Relaxed point defects in BaIn4O7 (Cmcm)

Each is one defect in a periodic cell, named by the atoms that it adds and removes. Nearby atoms may have rearranged, and its site needn't be the most stable one. Unless it was free, the lattice is the bulk crystal's, which may come from another functional.

One interstitial O atom (Ba10In40O71, charge -1, atomic moments summing to 0.9 μB), loosely relaxed in r2SCAN:
121
Lattice="-8.2403 -5.3865 0 8.2403 -5.3865 0 0 0 19.0514" pbc="T T T"
O -6.583 -5.383 0.008
O -1.658 -8.884 0.844
O -3.286 -3.495 0.845
O 0.003 -3.46 0.825
O 3.291 -3.46 0.823
O 1.647 -8.678 0.976
In 1.648 -1.931 1.177
In -3.305 -7.453 1.28
In -0.036 -7.412 1.31
In 3.329 -7.411 1.309
In -1.64 -2.062 1.282
O -1.64 -6.083 2.091
O 4.931 -6.083 2.093
O 1.646 -6.033 2.121
O -4.86 -6.103 2.206
O -0.082 -0.715 2.205
In -6.592 -4.593 2.706
In 0.026 -4.555 2.718
In 3.266 -4.555 2.717
In -3.29 -4.609 2.752
In 6.585 -4.611 2.752
O 1.646 -3.122 3.033
O -3.293 -8.604 3.097
O -0.029 -8.595 3.119
O 3.323 -8.594 3.119
O -1.653 -3.216 3.098
Ba 1.645 -7.273 4.75
Ba -4.948 -7.253 4.76
Ba -1.648 -7.259 4.773
Ba 4.942 -7.261 4.774
O -6.593 -5.225 4.768
O -3.28 -5.243 4.806
O 0.008 -5.228 4.761
O 3.285 -5.229 4.76
O 6.574 -5.244 4.805
Ba 0.002 -1.865 4.76
O -3.298 -8.608 6.459
O -0.002 -8.605 6.462
O 3.294 -8.606 6.463
O -1.649 -3.221 6.459
O 1.646 -3.222 6.452
In -6.595 -4.613 6.805
In -3.297 -4.613 6.82
In 0 -4.613 6.797
In 3.294 -4.614 6.796
In 6.59 -4.614 6.819
O -4.949 -6.105 7.461
O -1.645 -6.106 7.461
O 1.647 -6.104 7.45
O 4.937 -6.107 7.461
O 0.002 -0.718 7.461
In -3.3 -7.466 8.255
In -0.001 -7.458 8.26
In 3.293 -7.46 8.261
In -1.649 -2.078 8.256
In 1.646 -2.078 8.254
O -1.649 -8.894 8.712
O 1.646 -8.891 8.71
O -3.298 -3.508 8.712
O 0 -3.51 8.705
O 3.293 -3.511 8.704
O -3.299 -7.269 10.352
O -0.001 -7.266 10.361
O 3.292 -7.266 10.361
O -1.649 -1.882 10.354
O 1.646 -1.885 10.355
In -1.649 -8.699 10.809
In 1.646 -8.699 10.811
In -3.3 -3.311 10.809
In 0.001 -3.317 10.805
In 3.292 -3.317 10.804
O 0.001 -10.059 11.602
O -4.948 -4.672 11.603
O -1.644 -4.67 11.605
O 1.647 -4.671 11.619
O 4.935 -4.67 11.604
In -3.298 -6.163 12.244
In 6.59 -6.162 12.246
In -6.595 -6.164 12.261
In 0 -6.163 12.269
In 3.293 -6.163 12.269
O -1.649 -7.555 12.606
O 1.646 -7.555 12.614
O -3.297 -2.169 12.606
O -0.002 -2.171 12.605
O 3.293 -2.171 12.604
Ba -0.001 -8.909 14.302
O -6.594 -5.55 14.296
O -3.281 -5.534 14.259
O 0.008 -5.549 14.306
O 3.285 -5.547 14.306
O 6.575 -5.533 14.261
Ba -4.945 -3.521 14.303
Ba -1.648 -3.518 14.292
Ba 1.644 -3.504 14.316
Ba 4.946 -3.515 14.29
O -0.028 -2.183 15.947
O 3.323 -2.184 15.945
O 1.646 -7.654 16.032
O -1.653 -7.561 15.967
O -3.292 -2.173 15.966
In -3.291 -6.167 16.314
In 0.025 -6.222 16.349
In 3.267 -6.222 16.348
In 6.585 -6.166 16.314
In -6.591 -6.183 16.357
O -0.081 -10.061 16.857
O -4.86 -4.674 16.854
O 1.647 -4.742 16.946
O -1.638 -4.694 16.973
O 4.929 -4.694 16.973
In -1.641 -8.716 17.783
In -0.034 -3.365 17.758
In 3.328 -3.364 17.757
In -3.306 -3.325 17.784
In 1.648 -8.843 17.887
O 1.646 -2.093 18.09
O -3.287 -7.282 18.219
O 0.001 -7.317 18.242
O 3.292 -7.316 18.242
O -1.658 -1.893 18.22

One interstitial Ba atom (Ba11In40O70, charge +2), loosely relaxed in r2SCAN:
121
Lattice="-8.2403 -5.3865 0 8.2403 -5.3865 0 0 0 19.0514" pbc="T T T"
Ba -8.212 -5.389 0.009
O -1.631 -8.916 0.736
O 1.666 -8.909 0.737
O -3.338 -3.62 0.821
O 3.371 -3.623 0.82
O 0.015 -3.581 0.866
In -3.27 -7.544 1.296
In 0.014 -7.474 1.278
In 3.3 -7.54 1.296
In -1.718 -2.329 1.405
In 1.749 -2.338 1.401
O -4.985 -6.217 2.134
O -1.637 -6.208 2.106
O 1.661 -6.206 2.107
O 5.001 -6.218 2.139
O -0.003 -0.913 2.33
In -3.316 -4.755 2.783
In 3.346 -4.757 2.786
In 0.013 -4.744 2.813
In -6.535 -4.715 2.909
In 6.567 -4.721 2.907
O 0.015 -8.756 3.021
O -4.936 -3.317 3.088
O 4.966 -3.32 3.088
O -1.66 -3.415 3.167
O 1.687 -3.414 3.167
Ba -4.931 -7.396 4.83
Ba -1.637 -7.356 4.817
Ba 1.658 -7.355 4.818
Ba 4.957 -7.395 4.832
O -3.309 -5.365 4.797
O 0.012 -5.363 4.82
O 3.333 -5.365 4.8
Ba 0.008 -2.005 4.847
O -6.575 -5.365 4.866
O 6.598 -5.363 4.868
O 0.013 -8.701 6.468
O -4.936 -3.318 6.47
O -1.64 -3.338 6.475
O 1.664 -3.338 6.475
O 4.961 -3.318 6.471
In -6.581 -4.696 6.887
In -3.294 -4.709 6.851
In 0.012 -4.711 6.867
In 3.319 -4.708 6.853
In 6.607 -4.696 6.887
O -1.64 -6.186 7.441
O 1.665 -6.186 7.442
O -4.932 -6.184 7.455
O 4.956 -6.185 7.457
O 0.013 -0.801 7.459
In -3.287 -7.531 8.258
In 0.012 -7.53 8.254
In 3.311 -7.532 8.259
In -1.638 -2.156 8.254
In 1.661 -2.157 8.254
O -1.634 -8.93 8.736
O 1.66 -8.93 8.736
O -3.287 -3.556 8.728
O 0.013 -3.559 8.733
O 3.312 -3.555 8.729
O -3.287 -7.223 10.34
O 0.013 -7.221 10.336
O 3.313 -7.225 10.34
O -1.633 -1.849 10.333
O 1.66 -1.849 10.333
In -1.637 -8.622 10.814
In 1.662 -8.623 10.815
In -3.286 -3.248 10.81
In 0.013 -3.249 10.814
In 3.312 -3.247 10.81
O 0.013 -9.979 11.607
O -4.931 -4.594 11.614
O -1.639 -4.593 11.63
O 1.666 -4.593 11.628
O 4.957 -4.594 11.613
In -6.581 -6.083 12.184
In -3.293 -6.07 12.216
In 0.013 -6.068 12.202
In 3.32 -6.071 12.214
In 6.608 -6.084 12.184
O -4.935 -7.461 12.599
O 4.962 -7.462 12.599
O -1.639 -7.441 12.594
O 1.666 -7.441 12.593
O 0.014 -2.078 12.602
Ba 0.016 -8.772 14.221
O -6.574 -5.412 14.201
O 0.013 -5.416 14.248
O 6.599 -5.413 14.2
Ba -4.935 -3.382 14.238
Ba 4.953 -3.381 14.238
O -3.31 -5.413 14.272
O 3.335 -5.414 14.268
Ba -1.634 -3.423 14.253
Ba 1.661 -3.425 14.251
O -1.66 -7.363 15.902
O 1.689 -7.362 15.901
O -4.937 -7.459 15.981
O 4.968 -7.458 15.981
O 0.016 -2.022 16.046
In -6.535 -6.061 16.158
In 6.568 -6.056 16.16
In -3.316 -6.022 16.287
In 0.013 -6.034 16.254
In 3.347 -6.02 16.282
O -0.003 -9.867 16.737
O -4.985 -4.561 16.936
O 5.002 -4.56 16.932
O -1.638 -4.57 16.965
O 1.661 -4.571 16.963
In -1.718 -8.448 17.665
In 1.75 -8.439 17.666
In 0.013 -3.303 17.789
In -3.269 -3.232 17.774
In 3.3 -3.237 17.772
O -3.339 -7.157 18.249
O 0.015 -7.196 18.202
O 3.371 -7.153 18.248
O -1.63 -1.861 18.333
O 1.663 -1.867 18.33

One interstitial Ba atom (Ba11In40O70, charge +1, atomic moments summing to 0.8 μB), loosely relaxed in r2SCAN:
121
Lattice="-8.2403 -5.3865 0 8.2403 -5.3865 0 0 0 19.0514" pbc="T T T"
Ba -8.217 -5.387 0.01
O -1.631 -8.914 0.747
O 1.664 -8.909 0.747
O -3.338 -3.616 0.826
O 3.368 -3.619 0.825
O 0.014 -3.576 0.87
In -3.271 -7.539 1.303
In 0.014 -7.469 1.286
In 3.3 -7.535 1.304
In -1.72 -2.323 1.409
In 1.749 -2.33 1.408
O -1.638 -6.206 2.129
O 1.662 -6.205 2.13
O -4.979 -6.218 2.16
O 5 -6.218 2.163
O 0.002 -0.904 2.342
In -3.317 -4.758 2.784
In 3.345 -4.761 2.786
In 0.012 -4.747 2.813
In -6.537 -4.718 2.908
In 6.568 -4.721 2.906
O 0.015 -8.75 3.043
O -4.936 -3.318 3.105
O 4.964 -3.32 3.104
O -1.66 -3.414 3.179
O 1.686 -3.415 3.18
Ba -4.933 -7.394 4.829
Ba -1.637 -7.354 4.817
Ba 1.659 -7.352 4.818
Ba 4.954 -7.394 4.831
O -3.308 -5.365 4.819
O 0.012 -5.362 4.838
O 3.333 -5.365 4.821
Ba 0.011 -2.003 4.845
O -6.574 -5.366 4.882
O 6.598 -5.365 4.883
O 0.013 -8.696 6.473
O -4.936 -3.312 6.477
O -1.64 -3.332 6.481
O 1.665 -3.332 6.48
O 4.961 -3.312 6.477
In -6.581 -4.694 6.884
In -3.293 -4.706 6.852
In 0.012 -4.709 6.866
In 3.319 -4.706 6.853
In 6.607 -4.694 6.884
O -4.931 -6.181 7.47
O -1.639 -6.182 7.459
O 1.664 -6.182 7.46
O 4.957 -6.181 7.472
O 0.013 -0.797 7.473
In -3.287 -7.529 8.259
In 0.012 -7.527 8.255
In 3.312 -7.529 8.26
In -1.637 -2.152 8.255
In 1.662 -2.153 8.254
O -1.634 -8.93 8.735
O 1.661 -8.93 8.736
O -3.286 -3.555 8.729
O 0.013 -3.557 8.732
O 3.312 -3.554 8.728
O -3.287 -7.224 10.339
O 0.013 -7.222 10.335
O 3.313 -7.225 10.34
O -1.633 -1.848 10.333
O 1.66 -1.848 10.332
In -1.637 -8.626 10.812
In 1.662 -8.627 10.813
In 0.013 -3.251 10.812
In -3.285 -3.25 10.808
In 3.312 -3.25 10.808
O 0.013 -9.982 11.592
O -4.931 -4.598 11.595
O -1.638 -4.596 11.61
O 1.665 -4.596 11.61
O 4.957 -4.598 11.594
In -6.581 -6.086 12.185
In -3.293 -6.071 12.215
In 0.013 -6.07 12.201
In 3.32 -6.073 12.214
In 6.608 -6.085 12.185
O -4.935 -7.467 12.591
O 4.962 -7.466 12.592
O -1.639 -7.447 12.586
O 1.666 -7.448 12.587
O 0.014 -2.083 12.595
Ba 0.01 -8.775 14.223
O -6.573 -5.412 14.186
O -3.308 -5.414 14.25
O 0.013 -5.417 14.23
O 3.334 -5.415 14.248
O 6.599 -5.414 14.186
Ba -4.93 -3.385 14.239
Ba 4.956 -3.385 14.238
Ba -1.637 -3.426 14.254
Ba 1.66 -3.427 14.252
O -1.66 -7.364 15.889
O 1.688 -7.363 15.889
O -4.934 -7.46 15.965
O 4.965 -7.458 15.967
O 0.016 -2.028 16.027
In -6.537 -6.06 16.16
In 6.568 -6.057 16.163
In -3.316 -6.019 16.285
In 0.013 -6.031 16.255
In 3.346 -6.017 16.283
O 0.003 -9.874 16.726
O -4.978 -4.561 16.913
O -1.637 -4.572 16.943
O 1.663 -4.573 16.942
O 5 -4.56 16.911
In -1.72 -8.453 17.661
In 1.75 -8.447 17.661
In 0.014 -3.308 17.784
In -3.271 -3.238 17.768
In 3.3 -3.241 17.767
O -3.338 -7.161 18.246
O 0.014 -7.201 18.199
O 3.368 -7.157 18.245
O -1.632 -1.861 18.323
O 1.663 -1.865 18.322

One interstitial In atom (Ba10In41O70, charge +3), relaxed in r2SCAN:
121
Lattice="-8.2403 -5.3865 0 8.2403 -5.3865 0 0 0 19.0514" pbc="T T T"
In 1.65 -5.353 0.026
O 0.164 -3.789 0.694
O 3.132 -3.79 0.694
O -1.665 -8.92 0.808
O -3.277 -3.533 0.808
O 1.649 -8.901 0.853
In -3.283 -7.467 1.318
In -1.661 -2.08 1.319
In 1.648 -2.128 1.292
In -0.072 -7.605 1.384
In 3.368 -7.605 1.385
O 1.648 -6.128 2.017
O -4.942 -6.203 2.071
O -0.002 -0.816 2.072
O -1.633 -6.166 2.154
O 4.928 -6.165 2.154
In -6.592 -4.707 2.773
In -3.275 -4.697 2.79
In 6.572 -4.697 2.79
In -0.036 -4.665 2.863
In 3.332 -4.664 2.864
O -1.629 -3.271 3.04
O 4.925 -3.271 3.04
O -0.012 -8.728 3.131
O -4.932 -3.342 3.131
O 1.648 -3.303 3.062
Ba 1.649 -7.371 4.841
Ba -4.948 -7.3 4.825
Ba -1.656 -7.347 4.839
Ba 4.95 -7.347 4.84
O -6.592 -5.298 4.789
O -3.274 -5.299 4.794
O 0.013 -5.338 4.815
O 3.283 -5.336 4.816
O 6.569 -5.299 4.794
Ba 0.003 -1.913 4.825
O 0 -8.675 6.483
O -4.945 -3.289 6.484
O -1.64 -3.281 6.471
O 1.648 -3.276 6.466
O 4.935 -3.282 6.471
In -6.592 -4.667 6.877
In -3.289 -4.661 6.868
In 0.004 -4.658 6.868
In 3.291 -4.659 6.87
In 6.585 -4.661 6.869
O -4.944 -6.144 7.44
O -1.649 -6.144 7.447
O 1.648 -6.148 7.442
O 4.944 -6.144 7.447
O -0.001 -0.757 7.439
In -3.296 -7.497 8.272
In -0.001 -7.496 8.276
In 3.296 -7.497 8.276
In -1.648 -2.109 8.273
In 1.648 -2.112 8.269
O -1.651 -8.897 8.746
O -3.293 -3.51 8.746
O 0.001 -3.51 8.743
O 3.295 -3.51 8.744
O 1.648 -8.899 8.751
O -3.293 -7.197 10.363
O 0.002 -7.198 10.365
O 3.295 -7.198 10.364
O -1.651 -1.811 10.364
O 1.648 -1.809 10.358
In -1.647 -8.597 10.837
In 1.648 -8.597 10.84
In -3.296 -3.211 10.837
In 0 -3.21 10.832
In 3.297 -3.21 10.833
O -0.002 -9.948 11.676
O -4.942 -4.561 11.675
O -1.647 -4.56 11.669
O 1.648 -4.557 11.668
O 4.944 -4.56 11.669
In -6.592 -6.04 12.232
In -3.29 -6.045 12.239
In 0.005 -6.046 12.236
In 3.292 -6.047 12.235
In 6.587 -6.045 12.24
O -4.944 -7.418 12.625
O -1.639 -7.423 12.636
O 1.649 -7.428 12.64
O 4.936 -7.423 12.636
O 0.001 -2.032 12.626
Ba 0.004 -8.788 14.283
O -6.591 -5.403 14.317
O -3.273 -5.407 14.316
O 0.014 -5.373 14.295
O 3.283 -5.374 14.294
O 6.57 -5.407 14.316
Ba -4.946 -3.402 14.283
Ba -1.654 -3.362 14.269
Ba 4.95 -3.362 14.269
Ba 1.65 -3.339 14.265
O -4.932 -7.364 15.974
O -0.01 -1.977 15.973
O -1.628 -7.436 16.072
O 1.649 -7.403 16.05
O 4.926 -7.435 16.071
In 3.333 -6.041 16.249
In -6.591 -5.998 16.332
In -3.274 -6.012 16.319
In -0.035 -6.041 16.25
In 6.572 -6.011 16.319
O -0.002 -9.89 17.032
O -4.94 -4.503 17.033
O -1.63 -4.541 16.962
O 4.927 -4.541 16.963
O 1.649 -4.571 17.088
In -0.068 -3.096 17.72
In 3.365 -3.096 17.721
In -1.665 -8.631 17.79
In 1.649 -8.582 17.814
In -3.279 -3.242 17.79
O -3.279 -7.172 18.301
O -1.664 -1.785 18.301
O 1.649 -1.801 18.254
O 0.167 -6.911 18.412
O 3.131 -6.911 18.412

One interstitial In atom (Ba10In41O70, charge +1), loosely relaxed in r2SCAN:
121
Lattice="-8.2403 -5.3865 0 8.2403 -5.3865 0 0 0 19.0514" pbc="T T T"
O 0.156 -3.797 0.685
O 3.146 -3.801 0.683
O -1.666 -8.962 0.784
O 1.654 -8.935 0.826
O -3.265 -3.576 0.784
In -3.285 -7.515 1.293
In -1.646 -2.13 1.292
In 1.653 -2.149 1.273
In -0.067 -7.64 1.367
In 3.376 -7.641 1.365
O 1.652 -6.163 2.01
O -4.936 -6.229 2.074
O -1.633 -6.206 2.142
O 4.94 -6.206 2.141
O 0.004 -0.842 2.075
In -6.587 -4.75 2.736
In 6.578 -4.741 2.748
In -3.272 -4.741 2.75
In -0.03 -4.71 2.831
In 3.339 -4.71 2.828
O -1.627 -3.314 3.041
O 4.934 -3.313 3.039
O -0.004 -8.769 3.123
O -4.929 -3.381 3.122
O 1.653 -3.339 3.053
Ba -1.649 -7.385 4.806
Ba 1.653 -7.408 4.812
Ba 4.955 -7.384 4.807
Ba -4.943 -7.342 4.793
O 0.019 -5.378 4.813
O 3.288 -5.377 4.811
O -6.586 -5.342 4.787
O -3.269 -5.343 4.789
O 6.577 -5.342 4.788
Ba 0.008 -1.953 4.793
O 1.653 -3.31 6.446
O 0.005 -8.71 6.461
O -4.938 -3.322 6.46
O -1.632 -3.316 6.451
O 4.941 -3.316 6.45
In -6.585 -4.708 6.841
In -3.283 -4.703 6.834
In 0.011 -4.7 6.839
In 3.298 -4.7 6.838
In 6.591 -4.704 6.833
O -4.936 -6.182 7.435
O -1.642 -6.182 7.442
O 1.655 -6.184 7.438
O 4.948 -6.182 7.441
O 0.005 -0.794 7.433
In -3.291 -7.531 8.242
In 0.006 -7.531 8.244
In 3.302 -7.532 8.244
In -1.643 -2.141 8.241
In 1.655 -2.143 8.24
O -1.644 -8.935 8.715
O 1.654 -8.938 8.72
O -3.286 -3.548 8.715
O 0.007 -3.546 8.714
O 3.301 -3.547 8.716
O -3.286 -7.225 10.331
O 0.007 -7.226 10.332
O 3.3 -7.226 10.33
O -1.645 -1.838 10.33
O 1.654 -1.836 10.327
In -1.642 -8.631 10.805
In 1.655 -8.629 10.807
In -3.291 -3.242 10.804
In 0.005 -3.242 10.802
In 3.302 -3.242 10.802
O 0.006 -9.979 11.612
O -4.935 -4.591 11.611
O -1.643 -4.591 11.605
O 1.654 -4.588 11.607
O 4.949 -4.592 11.605
In -6.584 -6.065 12.206
In -3.283 -6.071 12.213
In 0.011 -6.073 12.208
In 3.297 -6.073 12.208
In 6.592 -6.07 12.213
O -4.937 -7.451 12.586
O -1.631 -7.458 12.595
O 1.654 -7.462 12.6
O 4.941 -7.457 12.595
O 0.007 -2.063 12.585
O 0.019 -5.395 14.234
O 3.288 -5.397 14.235
Ba -1.648 -3.387 14.239
Ba 1.655 -3.365 14.234
Ba 4.955 -3.389 14.239
Ba 0.01 -8.821 14.253
O -6.585 -5.431 14.259
O -3.269 -5.431 14.257
O 6.578 -5.431 14.257
Ba -4.943 -3.431 14.253
O -4.928 -7.392 15.923
O -0.003 -2.005 15.922
O -1.625 -7.46 16.006
O 4.935 -7.461 16.006
O 1.654 -7.435 15.993
In -0.029 -6.063 16.215
In 3.339 -6.063 16.218
In -6.586 -6.024 16.309
In -3.271 -6.033 16.295
In 6.579 -6.033 16.296
O -1.632 -4.567 16.903
O 4.94 -4.569 16.903
O 0.005 -9.933 16.97
O 1.653 -4.61 17.037
O -4.936 -4.544 16.972
In -0.067 -3.134 17.679
In 3.375 -3.133 17.68
In -1.647 -8.647 17.753
In 1.653 -8.625 17.773
In -3.285 -3.259 17.753
O 1.654 -1.838 18.219
O -3.266 -7.199 18.261
O -1.667 -1.812 18.261
O 0.157 -6.974 18.362
O 3.146 -6.974 18.361
In 1.653 -5.387 19.049

One interstitial In atom (Ba10In41O70, charge +2, atomic moments summing to 0.8 μB), loosely relaxed in r2SCAN:
121
Lattice="-8.2403 -5.3865 0 8.2403 -5.3865 0 0 0 19.0514" pbc="T T T"
In 1.65 -5.352 0.027
O 0.16 -3.776 0.706
O 3.137 -3.776 0.707
O -1.672 -8.926 0.813
O -3.271 -3.539 0.813
O 1.649 -8.898 0.854
In -3.286 -7.471 1.323
In -1.658 -2.084 1.325
In 1.648 -2.119 1.302
In -0.075 -7.607 1.391
In 3.372 -7.607 1.39
O 1.648 -6.129 2.027
O -4.942 -6.197 2.091
O -0.001 -0.81 2.091
O -1.634 -6.166 2.164
O 4.929 -6.166 2.164
In -6.592 -4.712 2.771
In -3.276 -4.7 2.788
In 6.573 -4.701 2.786
In -0.037 -4.667 2.863
In 3.334 -4.667 2.864
O -0.01 -8.729 3.143
O -4.934 -3.342 3.143
O -1.632 -3.272 3.059
O 1.648 -3.302 3.075
O 4.927 -3.272 3.058
Ba 1.646 -7.374 4.848
Ba -4.947 -7.301 4.832
Ba -1.654 -7.349 4.844
Ba 4.951 -7.348 4.845
O -6.592 -5.302 4.805
O -3.273 -5.304 4.807
O 0.014 -5.34 4.828
O 3.281 -5.34 4.829
O 6.569 -5.303 4.807
Ba 0.001 -1.913 4.831
O -0.001 -8.673 6.487
O -4.945 -3.286 6.487
O -1.64 -3.279 6.477
O 1.647 -3.274 6.471
O 4.935 -3.279 6.476
In -6.592 -4.667 6.872
In -3.29 -4.661 6.864
In 0.003 -4.658 6.867
In 3.291 -4.659 6.869
In 6.585 -4.662 6.864
O -4.942 -6.143 7.455
O -1.649 -6.143 7.459
O 1.648 -6.146 7.455
O 4.942 -6.143 7.459
O -0.002 -0.756 7.453
In -3.297 -7.495 8.272
In -0.001 -7.493 8.273
In 3.295 -7.495 8.273
In -1.648 -2.105 8.272
In 1.648 -2.107 8.269
O -1.65 -8.898 8.746
O -3.293 -3.511 8.745
O 0.001 -3.51 8.744
O 3.294 -3.511 8.746
O 1.647 -8.899 8.75
O -3.293 -7.197 10.363
O 0.001 -7.199 10.363
O 3.294 -7.198 10.362
O -1.651 -1.808 10.363
O 1.647 -1.808 10.358
In -1.648 -8.602 10.838
In 1.649 -8.601 10.84
In -3.296 -3.213 10.837
In -0.001 -3.213 10.833
In 3.295 -3.212 10.834
O -0.001 -9.95 11.66
O -4.94 -4.561 11.659
O -1.647 -4.56 11.654
O 1.648 -4.559 11.654
O 4.942 -4.561 11.655
In -6.59 -6.038 12.235
In -3.29 -6.043 12.243
In 0.003 -6.046 12.237
In 3.291 -6.046 12.236
In 6.586 -6.043 12.243
O -4.943 -7.42 12.622
O -1.639 -7.426 12.632
O 1.647 -7.43 12.635
O 4.936 -7.424 12.631
O 0.001 -2.032 12.62
Ba 0.002 -8.788 14.277
O -6.591 -5.399 14.303
O -3.274 -5.403 14.303
O 0.014 -5.369 14.279
O 3.282 -5.368 14.278
O 6.571 -5.405 14.304
Ba -4.946 -3.399 14.277
Ba -1.653 -3.359 14.264
Ba 4.954 -3.36 14.265
Ba 1.647 -3.335 14.257
O -4.933 -7.362 15.962
O 1.649 -7.404 16.036
O -0.008 -1.975 15.963
O -1.63 -7.436 16.055
O 4.929 -7.436 16.055
In -0.035 -6.039 16.247
In 3.335 -6.04 16.245
In -6.59 -5.994 16.335
In -3.274 -6.008 16.324
In 6.573 -6.008 16.326
O -0.003 -9.898 17.014
O -4.939 -4.509 17.015
O -1.63 -4.541 16.951
O 4.927 -4.541 16.952
O 1.65 -4.573 17.078
In -0.07 -3.096 17.714
In 3.369 -3.094 17.715
In -1.661 -8.627 17.787
In 1.649 -8.591 17.805
In -3.282 -3.239 17.787
O -3.271 -7.167 18.298
O -1.67 -1.782 18.299
O 1.649 -1.803 18.254
O 0.161 -6.927 18.4
O 3.135 -6.926 18.399

O in place of one Ba atom (Ba9In40O71, charge +2), loosely relaxed in r2SCAN:
120
Lattice="-8.2403 -5.3865 0 8.2403 -5.3865 0 0 0 19.0514" pbc="T T T"
O -1.648 -8.868 0.805
O 1.663 -8.903 0.814
O 3.305 -3.532 0.79
O -0.092 -3.51 0.907
O -3.166 -3.484 0.969
In -3.313 -7.489 1.269
In 0.006 -7.452 1.265
In 3.316 -7.514 1.312
In 1.623 -2.131 1.299
In -1.605 -2.007 1.286
O -0.024 -0.696 2.006
O 1.69 -6.158 2.075
O -5.007 -6.139 2.076
O -1.688 -6.075 2.131
O 5.003 -6.137 2.118
In -6.65 -4.654 2.663
In 3.313 -4.643 2.681
In 6.618 -4.609 2.681
In -3.383 -4.732 2.751
In 0.08 -4.686 2.796
O -0.008 -8.602 3.046
O 1.661 -3.331 3.03
O -4.923 -3.286 3.094
O 4.908 -3.252 3.06
O -1.481 -3.278 3.517
Ba -1.751 -7.368 4.763
Ba 1.665 -7.418 4.763
Ba 4.987 -7.114 4.763
O 0.02 -5.454 4.763
O -3.408 -5.356 4.763
O 3.246 -5.222 4.763
O -6.655 -5.07 4.763
O 6.538 -5.039 4.763
O -0.856 -2.761 4.763
Ba 2.913 -1.934 4.763
O -1.48 -3.278 6.006
O -4.923 -3.286 6.432
O -0.008 -8.602 6.479
O 1.661 -3.331 6.496
O 4.908 -3.253 6.466
In 0.079 -4.687 6.73
In -3.384 -4.732 6.775
In 3.312 -4.643 6.846
In 6.618 -4.609 6.845
In -6.65 -4.654 6.863
O -1.688 -6.075 7.395
O 5.003 -6.137 7.409
O 1.69 -6.158 7.451
O -5.007 -6.139 7.45
O -0.024 -0.696 7.522
In 3.315 -7.514 8.214
In 1.622 -2.131 8.227
In -1.606 -2.007 8.24
In -3.313 -7.488 8.257
In 0.006 -7.452 8.26
O -3.166 -3.484 8.557
O -0.092 -3.51 8.618
O -1.648 -8.869 8.72
O 1.663 -8.904 8.712
O 3.304 -3.532 8.736
O 3.347 -7.293 10.306
O -3.296 -7.243 10.348
O 0.016 -7.247 10.347
O -1.645 -1.871 10.342
O 1.624 -1.9 10.324
In -1.642 -8.661 10.814
In 1.665 -8.679 10.801
In -3.266 -3.297 10.761
In -0.005 -3.301 10.776
In 3.298 -3.283 10.816
O 0.011 -10.027 11.621
O 1.649 -4.654 11.602
O -4.921 -4.646 11.589
O -1.641 -4.638 11.59
O 4.952 -4.641 11.626
In -6.599 -6.136 12.217
In -3.294 -6.121 12.224
In 0.016 -6.128 12.226
In 3.319 -6.139 12.213
In 6.599 -6.137 12.227
O -4.946 -7.506 12.604
O -1.639 -7.502 12.608
O 1.671 -7.512 12.591
O 4.953 -7.526 12.588
O 0.007 -2.139 12.594
Ba 0.005 -8.84 14.288
O -6.587 -5.519 14.288
O -3.286 -5.516 14.289
O 0.014 -5.518 14.288
O 3.308 -5.526 14.288
O 6.599 -5.516 14.289
Ba -4.932 -3.453 14.288
Ba -1.639 -3.451 14.288
Ba 1.661 -3.459 14.289
Ba 4.95 -3.454 14.288
O -4.946 -7.505 15.974
O -1.639 -7.502 15.969
O 1.671 -7.512 15.986
O 4.953 -7.526 15.989
O 0.007 -2.139 15.982
In -6.599 -6.136 16.36
In -3.294 -6.121 16.353
In 0.016 -6.127 16.351
In 3.32 -6.139 16.364
In 6.599 -6.137 16.351
O 0.011 -10.027 16.955
O 1.65 -4.653 16.975
O -4.921 -4.645 16.987
O -1.641 -4.638 16.987
O 4.952 -4.641 16.951
In -1.641 -8.66 17.763
In 1.665 -8.678 17.776
In -3.266 -3.296 17.817
In -0.005 -3.301 17.801
In 3.298 -3.282 17.761
O -3.295 -7.242 18.23
O 0.016 -7.247 18.23
O -1.645 -1.87 18.235
O 3.347 -7.293 18.271
O 1.624 -1.899 18.253
